Relaxed structures from a DFT study of the reaction Si-CH3 + HF → Si-F + CH4 of one molecule with one Si-CH3 bond in organosilicate glass (SiCOH) with one methyl group to each Si (modelled as Si22C22O33H66)

They can include metastable forms, forms that only their symmetry keeps from distorting, and reference structures, such as a clean host or a free molecule. Many lattices were held, and may come from another functional. Learned potentials proposed many of the starting structures, and made any amorphous part.

A cell of the film with the gas or its products, at a minimum along the reaction's path (22 C, 1 F, 67 H, 33 O and 22 Si atoms), relaxed in r2SCAN+rVV10:
145
Lattice="11.7805 -0.0868 0.4694 -0.0951 12.0112 -0.5051 0.4679 -0.5009 11.1745" pbc="T T T"
O 1.086 5.637 0.016
O 10.901 7.279 0.139
O 0.84 10.796 0.234
C 10.474 0.309 0.547
H 10.922 1.307 0.545
H 7.84 9.448 0.505
Si 2.42 10.849 0.633
Si 2.569 5.722 0.702
H 2.781 1.267 0.916
C 8.688 8.933 0.967
H 7.269 11.835 1.015
H 10.207 3.652 1.092
H 9.255 5.141 1.13
O 2.866 7.274 1.054
H 5.52 8.929 1.144
O 7.175 2.753 1.164
H 8.296 8.06 1.5
H 10.154 0.089 1.571
C 3.084 0.511 1.646
H 4.178 0.51 1.66
C 9.565 4.275 1.725
H 9.13 9.612 1.699
O 2.661 9.787 1.837
H 2.529 3.606 1.986
H 0.759 1.668 2.067
H 5.652 7.472 2.138
C 5.203 8.471 2.087
C 2.695 4.664 2.206
Si 3.358 8.35 2.185
H 6.419 10.946 2.3
H 6.041 0.595 2.386
Si 8.092 3.369 2.377
C 6.889 -0.085 2.502
H 2.731 0.81 2.636
H 10.173 4.656 2.552
H 3.711 4.752 2.612
C 0.126 2.157 2.809
H 0.369 3.223 2.831
H 6.684 5.332 2.839
H 5.615 9.06 2.913
H 11.245 9.201 2.908
H 10.866 1.98 2.961
H 1.989 4.965 2.986
O 8.584 2.077 3.267
C 7.027 4.466 3.418
O 9.241 11.63 3.402
Si 8.059 0.613 3.731
H 9.821 8.53 3.729
H 6.146 3.927 3.783
H 1.722 7.693 3.924
C 2.809 7.82 3.87
C 10.692 9.179 3.855
H 3.276 6.869 4.146
H 3.397 11.206 4.132
H 7.58 4.836 4.289
H 4.676 0.494 4.449
Si 10.282 10.879 4.412
Si 0.279 1.429 4.482
H 3.104 8.558 4.625
H 11.336 8.704 4.602
F 10.3 6.095 4.877
H 7.495 8.841 4.869
O 11.75 -0.263 4.97
O 1.77 1.637 5.084
H 4.035 4.901 5.064
C 4.066 -0.044 5.181
O 7.313 0.757 5.175
H 0.717 4.813 5.203
H 6.656 10.349 5.266
H 1.306 9.94 5.355
H 4.647 11.463 5.373
C 7.14 9.468 5.697
H 5.474 5.581 5.843
H 10.518 6.306 5.782
O 10.964 2.069 5.898
O 9.605 10.879 5.907
C 4.523 5.073 6.028
Si 2.92 1.075 6.087
C 1.105 4.94 6.22
H 1.734 5.836 6.226
H 6.386 8.896 6.246
O 6.228 2.878 6.322
H 7.6 6.603 6.407
C 1.065 9.701 6.395
Si 7.18 1.596 6.543
H 1.73 4.072 6.45
H 3.887 5.741 6.615
H 1.306 8.648 6.563
O 3.651 2.397 6.681
Si 8.558 9.978 6.767
Si 4.832 3.485 6.904
H 11.764 9.731 6.987
O 8.611 2.08 7.073
O 2.231 0.284 7.331
Si 10.195 2.32 7.296
H 8.203 5.178 7.255
O 9.375 8.688 7.316
C 7.917 6.226 7.386
O 10.749 6.474 7.449
Si 1.954 10.84 7.535
O 6.479 0.648 7.664
O 10.356 3.899 7.654
H 5.103 7.864 7.812
Si 11.479 5.04 7.85
O 3.431 10.252 7.913
Si 9.36 7.209 7.975
H 7.062 6.265 8.065
O 8.063 10.838 8.063
H 10.722 0.228 8.464
O 4.968 3.749 8.5
H 1.451 7.782 8.479
C 10.837 1.296 8.67
H 2.785 6.649 8.789
C 5.321 8.273 8.803
H 11.899 1.49 8.854
H 7.705 3.792 8.897
H 6.408 8.372 8.9
O 1.123 11.09 8.906
Si 6.981 -0.138 8.998
Si 4.506 9.908 9.085
O 5.631 11.085 9.116
H 2.129 2.885 9.187
C 1.969 7.213 9.257
O 11.914 5.021 9.414
H 2.997 1.376 9.48
H 4.989 7.537 9.543
H 10.284 1.523 9.586
O 9.445 7.329 9.586
C 2.83 2.385 9.864
Si 4.401 3.341 9.972
H 9.067 3.724 10.021
C 7.976 3.754 9.954
H 2.412 7.923 9.96
O 7.563 0.899 10.09
Si 0.795 6.066 10.093
O 11.216 9.185 10.268
H 7.639 4.692 10.414
O 3.77 9.882 10.523
O 5.549 2.482 10.743
Si 12.04 10.535 10.667
H 2.332 2.309 10.837
Si 7.174 2.328 10.795
O 4.147 4.739 10.779
Si 10.33 7.935 10.822
H 10.056 -0.174 11.079

A cell of the film with the gas or its products, at a minimum along the reaction's path (22 C, 1 F, 67 H, 33 O and 22 Si atoms), relaxed in r2SCAN+rVV10:
145
Lattice="11.7805 -0.0868 0.4694 -0.0951 12.0112 -0.5051 0.4679 -0.5009 11.1745" pbc="T T T"
O 1.034 5.627 0.092
O 0.829 10.808 0.295
C 10.435 0.266 0.583
H 10.892 1.261 0.591
Si 2.416 10.883 0.656
Si 2.51 5.753 0.782
H 5.464 9.032 0.786
H 2.663 1.308 0.919
H 10.005 3.472 0.852
H 9.284 5.077 1.037
O 2.757 7.311 1.143
H 8.15 9.592 1.087
H 7.16 11.791 1.108
O 7.009 2.833 1.236
C 8.844 8.763 1.254
H 4.147 0.618 1.547
H 5.632 7.437 1.523
H 10.088 0.047 1.598
C 3.056 0.568 1.621
C 9.536 4.154 1.57
H 8.254 7.894 1.565
C 5.27 8.458 1.698
O 2.733 9.847 1.868
H 0.723 1.683 2.135
H 2.529 3.633 2.066
Si 3.466 8.407 2.13
H 9.512 9.029 2.077
H 10.292 4.415 2.315
C 2.715 4.691 2.276
H 5.957 0.633 2.438
Si 8.047 3.407 2.367
H 6.284 11 2.443
H 5.875 8.885 2.505
C 6.787 -0.062 2.59
H 2.768 0.854 2.636
H 3.762 4.771 2.598
H 0.362 3.259 2.864
H 6.83 5.493 2.89
H 11.834 7.521 2.947
H 10.835 2.031 3.006
H 2.083 4.994 3.116
O 8.505 2.114 3.273
C 11.874 2.111 3.332
H 10.253 6.786 3.273
H 11.73 5.805 3.413
C 7.142 4.605 3.453
O 9.151 11.703 3.497
C 11.304 6.797 3.568
Si 7.963 0.676 3.785
H 6.249 4.14 3.883
C 3.21 7.941 3.902
H 3.743 7.014 4.139
H 2.148 7.789 4.123
F 10.433 9.542 4.086
H 3.349 11.244 4.19
H 7.772 4.936 4.287
H 4.611 0.551 4.528
Si 0.234 1.488 4.542
Si 10.179 11.04 4.543
H 11.383 7.086 4.619
H 3.588 8.719 4.575
H 7.586 8.971 4.875
O 11.688 -0.21 5.017
H 3.97 4.906 5.075
H 0.461 4.954 5.118
C 4.007 -0.007 5.25
O 7.235 0.854 5.23
O 1.718 1.674 5.153
H 1.318 9.897 5.345
H 6.642 10.401 5.332
H 4.594 11.499 5.435
C 7.165 9.522 5.726
H 5.346 5.637 5.923
O 10.902 2.106 5.954
H 1.582 5.962 6.037
O 9.559 11.002 6.035
C 0.959 5.064 6.086
C 4.403 5.099 6.062
Si 2.853 1.094 6.167
H 1.609 4.195 6.23
H 6.429 8.875 6.212
O 6.147 2.953 6.391
H 7.717 6.64 6.385
C 1.042 9.672 6.381
Si 7.116 1.683 6.606
H 3.717 5.748 6.61
H 1.291 8.625 6.574
O 3.581 2.41 6.774
H 11.735 9.68 6.934
Si 8.526 10.036 6.865
Si 4.735 3.533 6.965
O 8.552 2.176 7.113
Si 10.136 2.414 7.349
H 8.221 5.246 7.346
O 2.136 0.284 7.383
C 7.943 6.301 7.403
O 9.374 8.772 7.403
Si 1.885 10.816 7.553
O 6.441 0.722 7.726
O 10.304 3.998 7.658
O 10.77 6.585 7.783
H 5.166 7.959 7.787
Si 11.464 5.112 7.871
O 3.377 10.26 7.92
H 7.031 6.382 8
Si 9.336 7.297 8.095
O 7.989 10.886 8.148
H 1.415 7.76 8.536
H 10.658 0.337 8.55
O 4.87 3.83 8.553
C 10.765 1.408 8.745
C 5.311 8.327 8.807
H 11.824 1.609 8.939
H 7.549 3.846 8.949
H 2.796 6.698 8.89
O 1.046 11.008 8.93
H 6.387 8.426 8.989
Si 6.912 -0.079 9.061
Si 4.457 9.938 9.092
O 5.541 11.153 9.142
H 2.026 2.963 9.228
C 1.932 7.211 9.33
O 12.085 4.877 9.365
H 2.894 1.448 9.517
H 4.933 7.559 9.491
H 10.203 1.641 9.654
O 9.217 7.497 9.709
C 2.725 2.457 9.903
Si 4.301 3.401 10.018
C 7.858 3.801 9.996
H 8.95 3.757 10.021
Si 0.78 5.985 10.082
H 2.304 7.933 10.059
O 7.485 0.947 10.171
O 11.197 9.111 10.41
H 7.551 4.744 10.466
O 3.725 9.892 10.53
Si 12.006 10.483 10.732
Si 7.059 2.379 10.848
O 5.437 2.504 10.764
O 4.091 4.793 10.849
H 2.225 2.381 10.875
Si 10.263 7.875 10.911
H 10.034 -0.209 11.092
O 11.24 6.601 11.186

A cell of the film after the reaction, with the volatile product taken out (21 C, 1 F, 63 H, 33 O and 22 Si atoms), relaxed in r2SCAN+rVV10:
140
Lattice="11.7805 -0.0868 0.4694 -0.0951 12.0112 -0.5051 0.4679 -0.5009 11.1745" pbc="T T T"
O 1.08 5.62 -0.017
O 0.835 10.866 0.3
C 10.408 0.263 0.552
H 10.849 1.264 0.55
Si 2.528 5.76 0.724
Si 2.422 10.908 0.659
H 5.481 8.995 0.839
H 2.739 1.333 0.954
O 2.763 7.32 1.085
H 7.203 11.773 1.107
O 7.16 2.788 1.222
H 10.169 3.677 1.167
H 8.279 9.538 1.216
H 9.259 5.188 1.253
C 8.911 8.647 1.291
H 8.259 7.798 1.527
H 10.05 0.054 1.566
H 4.187 0.591 1.607
H 5.626 7.422 1.627
C 3.094 0.573 1.655
C 9.544 4.296 1.82
C 5.255 8.446 1.759
O 2.725 9.849 1.853
H 2.494 3.656 2.033
H 0.738 1.617 2.116
Si 3.435 8.4 2.117
H 9.603 8.786 2.125
C 2.649 4.719 2.241
H 6.008 0.647 2.416
Si 8.058 3.392 2.447
H 6.289 11.006 2.43
C 6.819 -0.067 2.582
H 3.663 4.821 2.648
H 5.826 8.898 2.576
H 2.79 0.857 2.666
H 10.174 4.632 2.651
H 0.368 3.209 2.808
H 6.675 5.373 2.927
H 10.846 1.974 2.962
H 1.944 5.024 3.021
O 8.547 2.091 3.325
C 11.882 2.062 3.295
C 6.972 4.477 3.485
O 9.171 11.642 3.48
Si 7.995 0.64 3.795
H 6.063 3.944 3.784
C 3.092 7.925 3.872
H 2.015 7.832 4.048
H 3.565 6.973 4.13
F 10.492 9.495 4.091
H 3.345 11.279 4.194
H 7.477 4.799 4.402
H 4.597 0.596 4.544
Si 0.22 1.471 4.52
Si 10.207 10.995 4.531
H 3.478 8.683 4.564
H 7.56 8.965 4.852
O 11.704 -0.233 5.009
H 0.308 5.191 4.971
H 3.982 4.938 5.119
O 7.265 0.804 5.241
O 1.688 1.695 5.163
C 3.993 0.031 5.26
H 1.3 9.94 5.34
H 6.625 10.396 5.319
H 4.58 11.539 5.448
C 7.149 9.517 5.707
O 10.856 2.082 5.899
H 1.485 4.252 5.907
C 0.879 5.164 5.906
H 1.55 6.028 5.908
H 5.303 5.693 6.032
O 9.571 10.967 6.015
C 4.381 5.109 6.123
Si 2.825 1.119 6.177
H 6.415 8.871 6.198
O 6.107 2.915 6.325
C 1.067 9.674 6.376
H 7.617 6.67 6.459
H 1.374 8.636 6.53
Si 7.107 1.677 6.586
H 3.652 5.705 6.679
O 3.542 2.436 6.795
Si 8.516 10.024 6.842
Si 4.736 3.519 6.972
H 11.759 9.625 6.963
O 8.527 2.221 7.093
Si 10.121 2.42 7.306
H 8.216 5.246 7.317
O 2.11 0.301 7.388
C 7.913 6.289 7.442
O 9.347 8.756 7.39
O 10.328 4.003 7.6
Si 1.885 10.829 7.554
O 6.438 0.736 7.726
Si 11.476 5.132 7.782
O 10.749 6.59 7.789
H 5.131 7.97 7.798
O 3.39 10.308 7.923
H 7.037 6.311 8.095
Si 9.314 7.295 8.105
O 7.985 10.885 8.119
H 10.615 0.343 8.519
H 1.443 7.803 8.482
O 4.953 3.772 8.56
C 10.755 1.413 8.698
O 0.412 4.965 8.76
C 5.319 8.362 8.802
H 11.824 1.589 8.861
H 2.846 6.777 8.85
H 6.402 8.47 8.933
O 1.034 10.999 8.925
H 7.695 3.872 8.976
Si 6.928 -0.067 9.051
Si 4.467 9.975 9.095
H 2.128 2.887 9.242
O 5.559 11.183 9.16
C 1.956 7.255 9.277
H 4.978 7.608 9.519
H 3.016 1.395 9.577
H 10.225 1.671 9.62
O 9.207 7.527 9.714
C 2.826 2.41 9.937
Si 4.387 3.383 10.038
C 7.971 3.815 10.031
Si 0.826 5.98 9.976
H 2.288 7.972 10.03
O 7.543 0.955 10.14
H 9.063 3.776 10.092
H 7.645 4.749 10.506
O 11.219 9.094 10.453
O 3.725 9.924 10.527
Si 12.003 10.489 10.736
O 5.54 2.535 10.812
O 4.15 4.788 10.838
H 2.317 2.349 10.905
Si 7.162 2.381 10.852
Si 10.287 7.838 10.904
H 10.016 -0.234 11.049
O 11.256 6.541 11.075

A cell of the film after the reaction, with the volatile product taken out (21 C, 1 F, 63 H, 33 O and 22 Si atoms), relaxed in r2SCAN+rVV10:
140
Lattice="11.7805 -0.0868 0.4694 -0.0951 12.0112 -0.5051 0.4679 -0.5009 11.1745" pbc="T T T"
O 1.114 5.636 -0.048
O 0.873 10.889 0.28
C 10.442 0.276 0.521
H 10.88 1.279 0.521
Si 2.462 10.925 0.635
Si 2.562 5.777 0.692
H 5.532 8.996 0.841
H 2.784 1.351 0.936
H 10.209 3.66 1.115
O 2.797 7.338 1.052
H 7.24 11.787 1.076
O 7.19 2.808 1.199
H 9.313 5.179 1.201
H 8.315 9.546 1.196
C 8.948 8.656 1.268
H 10.08 0.067 1.534
H 8.298 7.806 1.502
C 3.141 0.588 1.631
H 4.233 0.602 1.576
H 5.656 7.422 1.632
C 9.596 4.288 1.772
C 5.289 8.448 1.758
O 2.765 9.865 1.828
H 2.539 3.673 1.998
H 0.77 1.591 2.083
Si 3.464 8.411 2.094
H 9.641 8.796 2.101
C 2.684 4.736 2.209
H 6.045 0.651 2.393
Si 8.108 3.401 2.416
H 6.333 11.009 2.397
C 6.859 -0.061 2.553
H 2.846 0.868 2.646
H 10.238 4.624 2.594
H 3.697 4.844 2.619
H 5.851 8.897 2.584
C 0.146 2.137 2.793
H 0.426 3.193 2.766
H 10.888 1.973 2.937
H 6.748 5.394 2.916
H 1.975 5.033 2.987
O 8.59 2.095 3.289
C 7.048 4.495 3.469
O 9.211 11.651 3.455
Si 8.035 0.648 3.765
H 6.14 3.97 3.782
C 3.101 7.933 3.843
H 2.022 7.842 4.008
H 3.568 6.977 4.104
F 10.512 9.497 4.081
H 3.382 11.268 4.175
H 7.57 4.813 4.378
H 4.646 0.574 4.525
Si 0.266 1.467 4.491
H 3.483 8.687 4.541
Si 10.24 11.002 4.512
H 7.578 8.97 4.847
H 0.347 5.218 4.94
O 11.743 -0.236 4.988
O 1.736 1.69 5.128
H 4.022 4.936 5.082
C 4.035 0.017 5.241
O 7.302 0.817 5.209
H 1.323 9.952 5.318
H 6.664 10.422 5.294
H 4.613 11.522 5.434
C 7.175 9.54 5.694
O 10.906 2.087 5.869
H 1.523 4.276 5.874
C 0.916 5.187 5.877
H 1.585 6.052 5.885
H 5.339 5.696 5.995
O 9.601 10.987 5.995
Si 2.869 1.116 6.149
C 4.418 5.11 6.087
H 6.432 8.913 6.195
O 6.156 2.927 6.307
H 7.638 6.682 6.443
C 1.102 9.679 6.355
H 1.424 8.644 6.501
Si 7.152 1.685 6.559
H 3.687 5.706 6.64
O 3.591 2.433 6.762
Si 8.55 10.041 6.822
Si 4.776 3.523 6.942
H 11.796 9.617 6.952
O 8.576 2.221 7.063
Si 10.169 2.428 7.273
H 8.251 5.26 7.294
O 2.148 0.307 7.362
C 7.944 6.301 7.423
O 9.382 8.767 7.357
Si 1.923 10.837 7.53
O 10.366 4.013 7.559
O 6.485 0.741 7.698
Si 11.51 5.146 7.751
O 10.779 6.601 7.766
H 5.167 7.975 7.782
O 3.428 10.315 7.896
H 7.071 6.318 8.082
Si 9.346 7.31 8.08
O 8.027 10.895 8.107
H 10.684 0.36 8.492
O 4.983 3.783 8.531
H 1.46 7.823 8.455
C 10.808 1.432 8.671
O 0.446 4.974 8.728
H 11.874 1.621 8.838
H 2.869 6.8 8.807
C 5.355 8.371 8.784
H 7.732 3.874 8.943
H 6.438 8.478 8.915
O 1.074 11.009 8.902
Si 6.967 -0.056 9.03
Si 4.503 9.986 9.07
O 5.595 11.195 9.133
H 2.156 2.899 9.221
C 1.981 7.271 9.243
H 3.049 1.409 9.55
H 5.012 7.62 9.504
H 10.271 1.684 9.589
O 9.24 7.553 9.688
C 2.859 2.423 9.912
Si 0.858 5.992 9.944
Si 4.419 3.397 10.009
C 8.006 3.824 9.999
H 2.316 7.986 9.998
O 7.575 0.968 10.12
H 9.098 3.786 10.061
O 11.262 9.105 10.435
H 7.68 4.762 10.466
O 3.759 9.939 10.501
Si 12.041 10.504 10.714
Si 7.195 2.396 10.829
O 5.573 2.552 10.785
O 4.182 4.805 10.805
H 2.354 2.357 10.882
Si 10.322 7.853 10.878
H 10.053 -0.226 11.015
O 11.284 6.549 11.04

A cell of the film after the gas was taken out (22 C, 66 H, 33 O and 22 Si atoms), relaxed in r2SCAN+rVV10:
143
Lattice="11.7805 -0.0868 0.4694 -0.0951 12.0112 -0.5051 0.4679 -0.5009 11.1745" pbc="T T T"
O 1.059 5.584 -0.002
O 0.828 10.821 0.27
C 10.428 0.255 0.51
H 10.87 1.256 0.519
Si 2.413 10.86 0.648
Si 2.53 5.707 0.698
H 7.886 9.36 0.711
H 2.804 1.278 0.948
H 5.446 8.979 0.872
H 10.21 3.63 1.138
O 2.768 7.263 1.072
C 8.77 8.835 1.085
H 7.243 11.733 1.079
O 7.191 2.763 1.21
H 9.297 5.137 1.242
H 10.067 0.04 1.521
H 8.422 7.95 1.629
C 3.102 0.511 1.668
H 4.196 0.49 1.669
H 5.627 7.413 1.667
C 9.59 4.243 1.801
C 5.227 8.427 1.792
H 9.274 9.497 1.791
O 2.677 9.786 1.839
H 2.542 3.586 1.982
H 0.749 1.52 2.072
Si 3.404 8.348 2.118
C 2.692 4.647 2.199
H 6.059 0.61 2.403
Si 8.109 3.336 2.436
H 6.327 10.957 2.394
C 6.863 -0.115 2.557
H 10.229 4.575 2.628
H 3.715 4.752 2.584
H 5.777 8.899 2.612
H 2.766 0.809 2.664
C 0.129 2.07 2.782
H 0.417 3.124 2.753
H 10.87 1.913 2.927
H 2.002 4.936 2.998
H 6.754 5.328 2.956
H 11.253 9.1 3.077
O 8.595 2.024 3.295
O 9.228 11.567 3.433
C 7.046 4.42 3.498
Si 8.056 0.567 3.771
H 6.134 3.894 3.799
C 3.041 7.86 3.865
H 9.774 8.508 3.858
H 1.965 7.741 4.03
C 10.665 9.126 4.001
H 3.529 6.914 4.12
H 3.391 11.261 4.152
H 7.564 4.721 4.415
H 4.64 0.58 4.497
Si 0.238 1.408 4.486
Si 10.264 10.858 4.478
H 3.407 8.618 4.567
H 11.263 8.666 4.795
H 7.474 8.917 4.893
O 11.735 -0.289 5.006
H 0.537 5.026 5.05
O 1.705 1.658 5.13
H 4.055 4.919 5.089
C 4.035 0.018 5.215
O 7.323 0.735 5.217
H 1.374 9.911 5.351
H 6.601 10.383 5.358
H 4.622 11.532 5.407
O 10.879 2.056 5.845
C 7.117 9.501 5.75
C 1.019 5.057 6.034
H 5.432 5.621 5.959
O 9.579 10.923 5.964
Si 2.862 1.103 6.129
H 1.637 4.16 6.131
C 4.488 5.081 6.081
H 1.67 5.936 6.055
O 6.148 2.839 6.296
H 6.389 8.887 6.287
H 7.654 6.614 6.374
C 1.112 9.67 6.385
Si 7.151 1.604 6.562
H 3.802 5.715 6.649
H 1.371 8.623 6.565
O 3.57 2.431 6.737
Si 8.541 10.003 6.819
Si 4.791 3.48 6.932
H 11.807 9.677 6.956
O 8.561 2.159 7.083
Si 10.158 2.374 7.26
H 8.228 5.194 7.258
O 9.372 8.716 7.334
O 2.179 0.285 7.359
C 7.943 6.245 7.365
Si 1.949 10.827 7.545
O 10.348 3.96 7.555
O 10.787 6.548 7.641
O 6.477 0.665 7.705
Si 11.489 5.084 7.787
H 5.13 7.909 7.822
O 3.447 10.292 7.918
H 7.066 6.295 8.015
Si 9.358 7.241 8.011
O 8.049 10.854 8.123
H 10.695 0.302 8.461
O 4.994 3.724 8.525
H 1.434 7.757 8.484
C 10.821 1.374 8.644
H 11.888 1.564 8.802
H 2.806 6.676 8.815
C 5.33 8.307 8.822
H 6.415 8.399 8.944
O 1.1 11.025 8.912
Si 6.975 -0.111 9.045
H 7.747 3.838 8.958
Si 4.505 9.938 9.102
H 2.166 2.815 9.203
O 5.618 11.126 9.171
O 12.053 4.89 9.309
C 1.952 7.194 9.267
H 3.072 1.337 9.545
H 4.979 7.565 9.546
H 10.291 1.62 9.569
O 9.293 7.423 9.626
C 2.871 2.351 9.901
Si 4.417 3.349 10.001
C 8.023 3.783 10.013
Si 0.792 5.977 10.024
H 2.338 7.904 10
O 7.568 0.934 10.124
H 9.115 3.73 10.072
O 11.236 9.107 10.333
H 7.711 4.724 10.484
O 3.74 9.893 10.524
Si 12.025 10.488 10.686
Si 7.198 2.361 10.839
O 5.577 2.536 10.801
O 4.128 4.758 10.778
Si 10.298 7.872 10.833
H 2.363 2.287 10.869
H 10.038 -0.237 11.005
O 11.288 6.622 11.181

A cell of the film with the gas or its products, at a minimum along the reaction's path (22 C, 1 F, 67 H, 33 O and 22 Si atoms), relaxed in r2SCAN+rVV10:
145
Lattice="11.0894 -0.0019 -0.0105 -0.0254 12.0279 0.3979 -0.02 0.3939 12.4046" pbc="T T T"
C 5.787 2.081 0.09
H 0.847 1.797 0.305
O 1.324 7.103 0.337
C 0.622 2.846 0.521
O 5.535 4.879 0.526
O 3.385 3.388 0.899
H 10.735 2.882 0.997
O 6.152 7.383 0.974
H 6.037 1.873 1.135
Si 6.363 9.007 1.125
O 3.685 6.593 1.303
Si 5.238 6.151 1.502
H 3.991 9.521 1.501
Si 1.937 3.539 1.591
Si 2.107 6.602 1.678
H 9.013 4.135 1.783
H 8.697 2.393 1.869
H 10.094 7.128 1.891
O 7.762 9.244 1.946
O 1.634 5.078 2.019
C 4.919 9.722 2.049
H 8.566 6.287 2.184
H 5.016 10.806 2.164
H 0.81 10.904 2.221
H 10.578 12.072 2.199
C 8.55 3.348 2.385
H 7.471 3.537 2.412
C 9.317 6.939 2.637
H 0.977 0.374 2.763
C 0.259 11.619 2.842
H 2.043 8.74 2.874
H 7.51 12.084 2.922
O 2.08 2.698 3.01
C 1.796 7.701 3.117
H 4.82 9.285 3.05
H 3.673 2.423 3.206
Si 8.553 8.521 3.169
C 5.543 5.727 3.267
F 4.615 2.363 3.389
H 6.159 0.641 3.483
H 5.008 4.808 3.534
H 6.601 5.57 3.499
H 9.769 6.401 3.472
H 0.761 7.679 3.465
O 9.723 9.5 3.69
H 5.189 6.535 3.918
C 7.018 12.026 3.9
H 2.44 7.408 3.955
H 6.686 10.99 4.031
O 10.822 3.087 4.105
Si 9.201 3.276 4.109
Si 10.563 10.761 4.26
O 7.463 8.272 4.36
Si 1.288 2.843 4.464
Si 8.185 0.466 4.864
O 8.494 2.058 4.896
O 8.832 4.645 4.891
H 2.011 5.159 4.878
O 9.587 11.737 5.106
O 1.501 1.433 5.228
H 3.902 11.682 5.212
O 0.596 10.196 5.301
C 2.086 4.206 5.411
H 4.674 1.118 5.455
H 3.15 3.974 5.539
H 10.399 7.423 5.569
C 4.057 0.256 5.722
H 0.252 5.957 5.858
Si 7.318 8.042 5.961
H 4.88 7.749 6.133
H 5.342 9.466 6.127
Si 8.958 5.52 6.249
C 10.496 6.541 6.212
O 7.647 6.492 6.34
Si 2.424 0.756 6.397
H 1.657 4.315 6.412
H 1.854 7.919 6.437
C 5.615 8.473 6.498
O 8.419 9.003 6.673
O 7.478 12.102 6.682
H 4.588 11.686 6.847
Si 0.89 10.122 6.9
H 10.745 6.888 7.219
C 1.983 8.674 7.218
H 3.035 8.97 7.232
O 1.608 11.496 7.386
O 8.959 4.504 7.516
O 2.613 1.827 7.611
H 5.548 8.492 7.592
O 10.597 10.015 7.731
H 3.054 6.128 7.817
H 4.438 5.027 7.893
Si 9.119 9.472 8.049
O 8.965 1.147 8.197
H 1.738 8.212 8.177
H 5.761 1.442 8.325
Si 7.742 12.127 8.282
C 3.823 5.719 8.479
O 8.228 10.633 8.742
C 6.22 0.555 8.775
H 4.467 6.543 8.8
O 0.319 1.811 8.884
Si 1.898 2.107 9.051
Si 8.897 4.611 9.143
O 9.189 8.222 9.062
H 5.458 11.774 9.145
H 6.869 5.979 9.27
Si 9.885 1.712 9.409
O 2.079 3.679 9.419
H 6.483 4.259 9.385
O 9.962 5.757 9.602
C 7.197 5.026 9.701
H 3.321 8.682 9.742
H 6.424 0.779 9.828
O 9.363 3.203 9.796
Si 3.065 4.866 9.922
Si 9.938 7.285 10.155
C 2.666 1.012 10.322
H 3.751 1.153 10.335
O 0.398 7.781 10.291
H 2.439 11.994 10.466
H 7.133 5.109 10.791
O 2.196 5.897 10.838
C 3.067 8.633 10.804
C 9.766 0.61 10.884
O 4.226 4.209 10.855
H 10.056 11.62 11.029
H 2.775 9.637 11.128
Si 1.723 7.423 11.16
H 8.738 0.555 11.258
H 2.287 1.201 11.331
H 7.344 9.784 11.28
H 5.604 10.111 11.283
H 3.967 8.347 11.36
H 7.981 7.211 11.633
H 10.396 0.97 11.702
C 9.057 7.361 11.754
H 6.698 2.621 11.936
C 6.522 10.195 11.873
H 0.538 3.783 11.976
H 6.721 11.264 12.017
H 5.253 1.598 12.089
H 9.206 8.318 12.264
Si 4.699 3.967 12.391
H 9.431 6.571 12.412
